Relaxed structures from a DFT study of the etch step CCl4(g) → CCl2 (near the surface, with no covalent bond to it) + Cl (on 1 Ge) + Cl (on 1 Si) (CCl4 breaking its C-Cl bond) on bare Si0.5Ge0.5(100), with buckled dimers (p(2×2))

They can include metastable forms, forms that only their symmetry keeps from distorting, and reference structures, such as a clean host or a free molecule. Many lattices were held, and may come from another functional. Learned potentials proposed many of the starting structures, and made any amorphous part.

A slab (1 C, 4 Cl, 28 Ge, 16 H and 28 Si atoms), relaxed in r2SCAN+rVV10 with the first 32 atoms held:
77
Lattice="11.0667 0 0 0 11.0667 0 0 0 27.5" pbc="T T F"
H 3.598 0.842 6.015
H 9.121 0.841 6.005
H 4.704 1.916 6.021
H 10.257 1.954 6.036
H 0.807 3.582 6.037
H 6.372 3.599 6.016
H 1.93 4.685 6.029
H 7.483 4.721 6.046
H 9.133 6.326 6.044
H 3.584 6.371 6
H 4.724 7.489 6.036
H 10.237 7.505 6.044
H 0.831 9.102 6.049
H 6.342 9.119 6.042
H 1.928 10.234 6.016
H 7.467 10.225 6.018
Ge 2.767 0 6.959
Ge 8.3 0 6.959
Si 0 2.767 6.959
Ge 5.533 2.767 6.959
Ge 2.767 5.533 6.959
Si 8.3 5.533 6.959
Si 0 8.3 6.959
Si 5.533 8.3 6.959
Si 1.383 1.383 8.343
Ge 6.917 1.383 8.343
Si 4.15 4.15 8.343
Ge 9.683 4.15 8.343
Si 1.383 6.917 8.343
Si 6.917 6.917 8.343
Ge 4.15 9.683 8.343
Ge 9.683 9.683 8.343
Si 2.714 2.822 9.672
Si 0.043 5.525 9.704
Ge 5.535 5.529 9.727
Ge 2.77 8.258 9.749
Si 8.242 8.317 9.685
Si 5.539 11.057 9.715
Ge 0.011 0.032 9.774
Ge 8.344 2.727 9.79
Ge 4.096 1.39 10.986
Ge 9.64 6.91 10.986
Si 1.36 4.15 11.133
Si 6.942 4.15 11.055
Si 1.418 9.678 11.071
Si 9.731 1.393 11.242
Ge 6.887 9.679 11.171
Ge 4.175 6.909 11.251
Ge 5.499 2.801 12.374
Si 8.235 5.569 12.36
Ge 11.041 8.321 12.408
Si 2.76 11.057 12.387
Si 0.059 2.763 12.571
Ge 2.724 5.481 12.644
Ge 8.355 11.042 12.637
Si 5.543 8.321 12.664
Ge 9.669 4.262 13.835
Si 1.502 1.362 13.871
Si 7.026 6.906 13.878
Si 4.034 9.715 13.885
Ge 6.871 1.434 13.954
Ge 4.13 3.995 14.007
Ge 1.433 7.07 14.035
Si 9.661 9.541 14.002
Si 0.657 10.395 14.635
Si 4.745 0.698 14.687
Si 10.356 6.369 14.72
Ge 7.726 3.427 15.104
Si 5.963 5.155 15.06
Ge 8.621 7.892 15.506
Ge 2.374 8.865 15.513
Ge 3.099 2.276 15.555
Cl 5.532 5.695 17.01
Cl 8.27 2.932 17.16
Cl 8.857 6.282 18.801
C 8.628 4.803 19.664
Cl 7.045 4.779 20.333

A slab (1 C, 4 Cl, 28 Ge, 16 H and 28 Si atoms), relaxed in r2SCAN+rVV10 with the first 32 atoms held:
77
Lattice="11.0667 0 0 0 11.0667 0 0 0 27.5" pbc="T T F"
H 3.598 0.842 6.015
H 9.121 0.841 6.005
H 4.704 1.916 6.021
H 10.257 1.954 6.036
H 0.807 3.582 6.037
H 6.372 3.599 6.017
H 1.93 4.685 6.029
H 7.483 4.721 6.046
H 9.133 6.326 6.044
H 3.584 6.371 6
H 4.724 7.489 6.036
H 10.237 7.505 6.044
H 0.831 9.102 6.049
H 6.342 9.119 6.042
H 1.928 10.234 6.017
H 7.467 10.225 6.018
Ge 2.767 0 6.959
Ge 8.3 0 6.959
Si 0 2.767 6.959
Ge 5.533 2.767 6.959
Ge 2.767 5.533 6.959
Si 8.3 5.533 6.959
Si 0 8.3 6.959
Si 5.533 8.3 6.959
Si 1.383 1.383 8.343
Ge 6.917 1.383 8.343
Si 4.15 4.15 8.343
Ge 9.683 4.15 8.343
Si 1.383 6.917 8.343
Si 6.917 6.917 8.343
Ge 4.15 9.683 8.343
Ge 9.683 9.683 8.343
Si 2.714 2.822 9.674
Si 0.045 5.524 9.704
Ge 5.544 5.527 9.724
Ge 2.77 8.257 9.741
Si 8.238 8.323 9.694
Si 5.541 11.06 9.723
Ge 0.007 0.029 9.769
Ge 8.349 2.717 9.788
Ge 4.107 1.408 10.995
Si 6.962 4.156 11.049
Ge 9.65 6.92 10.985
Si 1.349 4.134 11.134
Si 1.433 9.692 11.053
Si 9.716 1.367 11.245
Ge 4.185 6.911 11.236
Ge 6.882 9.681 11.194
Ge 5.584 2.772 12.392
Si 8.288 5.538 12.362
Ge 0.008 8.323 12.395
Si 2.794 11.036 12.371
Si 0.034 2.744 12.564
Ge 2.734 5.485 12.61
Si 5.524 8.317 12.68
Ge 8.322 11.056 12.684
Si 1.463 1.29 13.812
Ge 9.588 4.135 13.881
Si 7.005 6.861 13.855
Si 4.02 9.729 13.909
Ge 6.914 1.522 14.038
Ge 4.094 3.983 14.005
Ge 1.458 7.058 14.018
Si 9.648 9.51 13.988
Si 10.419 6.217 14.643
Si 0.648 10.332 14.632
Si 6.202 4.819 14.669
Si 4.848 0.63 14.893
Ge 8.712 7.747 15.398
Ge 3.015 2.273 15.477
Ge 2.379 8.837 15.535
Ge 7.888 3.271 15.572
Cl 4.817 0.513 17.167
Cl 7.02 9.419 17.22
C 6.064 10.387 18.326
Cl 7.012 0.444 19.247
Cl 4.983 9.445 19.302

A slab (1 C, 4 Cl, 28 Ge, 16 H and 28 Si atoms), relaxed in r2SCAN+rVV10 with the first 32 atoms held:
77
Lattice="11.0667 0 0 0 11.0667 0 0 0 27.5" pbc="T T F"
H 3.598 0.842 6.015
H 9.121 0.841 6.005
H 4.704 1.916 6.021
H 10.257 1.954 6.036
H 0.807 3.582 6.037
H 6.372 3.599 6.016
H 1.93 4.685 6.029
H 7.483 4.721 6.046
H 9.133 6.326 6.044
H 3.584 6.371 6
H 4.724 7.489 6.036
H 10.237 7.505 6.044
H 0.831 9.102 6.049
H 6.342 9.119 6.042
H 1.928 10.234 6.016
H 7.467 10.225 6.018
Ge 2.767 0 6.959
Ge 8.3 0 6.959
Si 0 2.767 6.959
Ge 5.533 2.767 6.959
Ge 2.767 5.533 6.959
Si 8.3 5.533 6.959
Si 0 8.3 6.959
Si 5.533 8.3 6.959
Si 1.383 1.383 8.343
Ge 6.917 1.383 8.343
Si 4.15 4.15 8.343
Ge 9.683 4.15 8.343
Si 1.383 6.917 8.343
Si 6.917 6.917 8.343
Ge 4.15 9.683 8.343
Ge 9.683 9.683 8.343
Si 2.705 2.832 9.67
Si 0.043 5.527 9.705
Ge 5.548 5.514 9.728
Ge 2.771 8.253 9.745
Si 8.24 8.323 9.687
Si 5.538 11.062 9.721
Ge 0.011 0.032 9.767
Ge 8.352 2.716 9.792
Ge 4.092 1.411 10.984
Ge 9.644 6.922 10.982
Si 1.346 4.143 11.139
Si 6.966 4.145 11.068
Si 1.422 9.683 11.057
Si 9.737 1.379 11.246
Ge 4.181 6.892 11.233
Ge 6.887 9.683 11.179
Ge 5.544 2.777 12.409
Si 8.286 5.546 12.373
Ge 11.059 8.325 12.402
Si 2.769 11.055 12.366
Si 0.042 2.765 12.585
Ge 2.72 5.487 12.632
Si 5.54 8.295 12.646
Ge 8.351 11.044 12.655
Si 1.475 1.321 13.844
Ge 9.61 4.188 13.896
Si 7.019 6.882 13.87
Si 4.053 9.715 13.85
Ge 6.986 1.51 14.031
Ge 4.064 3.987 14.048
Ge 1.426 7.065 14.022
Si 9.629 9.498 14.003
Si 4.871 0.664 14.639
Si 0.628 10.355 14.609
Si 6.185 4.843 14.653
Si 10.383 6.273 14.74
Ge 3.141 2.157 15.498
Ge 7.889 3.306 15.542
Ge 8.64 7.822 15.523
Ge 2.379 8.872 15.483
Cl 1.603 4.091 17.512
Cl 9.934 4.923 17.959
Cl 1.007 6.895 17.953
C 0.56 5.238 18.408
Cl 0.77 5.013 20.144

A slab (1 C, 4 Cl, 28 Ge, 16 H and 28 Si atoms), relaxed in r2SCAN+rVV10 with the first 32 atoms held:
77
Lattice="11.0667 0 0 0 11.0667 0 0 0 27.5" pbc="T T F"
H 3.598 0.842 6.015
H 9.121 0.841 6.005
H 4.704 1.916 6.021
H 10.257 1.954 6.036
H 0.807 3.582 6.037
H 6.372 3.599 6.016
H 1.93 4.685 6.029
H 7.483 4.721 6.046
H 9.133 6.326 6.044
H 3.584 6.371 6
H 4.724 7.489 6.036
H 10.237 7.505 6.044
H 0.831 9.102 6.049
H 6.342 9.119 6.042
H 1.928 10.234 6.016
H 7.467 10.225 6.018
Ge 2.767 0 6.959
Ge 8.3 0 6.959
Si 0 2.767 6.959
Ge 5.533 2.767 6.959
Ge 2.767 5.533 6.959
Si 8.3 5.533 6.959
Si 0 8.3 6.959
Si 5.533 8.3 6.959
Si 1.383 1.383 8.343
Ge 6.917 1.383 8.343
Si 4.15 4.15 8.343
Ge 9.683 4.15 8.343
Si 1.383 6.917 8.343
Si 6.917 6.917 8.343
Ge 4.15 9.683 8.343
Ge 9.683 9.683 8.343
Si 2.708 2.83 9.672
Si 0.044 5.526 9.703
Ge 5.546 5.517 9.727
Ge 2.771 8.254 9.745
Si 8.237 8.327 9.687
Si 5.537 11.064 9.723
Ge 0.01 0.03 9.77
Ge 8.348 2.716 9.792
Ge 4.093 1.411 10.992
Ge 9.641 6.919 10.975
Si 1.347 4.142 11.136
Si 6.958 4.143 11.066
Si 1.427 9.684 11.061
Si 9.729 1.375 11.245
Ge 4.185 6.9 11.235
Ge 6.884 9.686 11.184
Ge 5.547 2.776 12.42
Si 8.277 5.548 12.362
Ge 11.053 8.324 12.395
Si 2.773 11.054 12.378
Si 0.04 2.757 12.573
Ge 2.73 5.485 12.623
Si 5.536 8.308 12.659
Ge 8.336 11.052 12.667
Si 1.476 1.329 13.844
Ge 9.607 4.181 13.871
Si 7.012 6.877 13.866
Si 4.059 9.736 13.877
Ge 6.969 1.517 14.049
Ge 1.452 7.071 14.013
Si 9.635 9.509 13.997
Ge 4.049 3.978 14.056
Si 6.173 4.837 14.648
Si 0.633 10.364 14.609
Si 4.851 0.686 14.72
Si 10.404 6.271 14.659
Ge 7.889 3.321 15.541
Ge 8.683 7.789 15.472
Ge 2.377 8.874 15.487
Ge 3.084 2.197 15.555
Cl 7.092 9.683 17.473
Cl 4.317 10.359 17.923
Cl 6.347 1.374 18.012
C 5.987 10.746 18.401
Cl 6.198 10.468 20.129
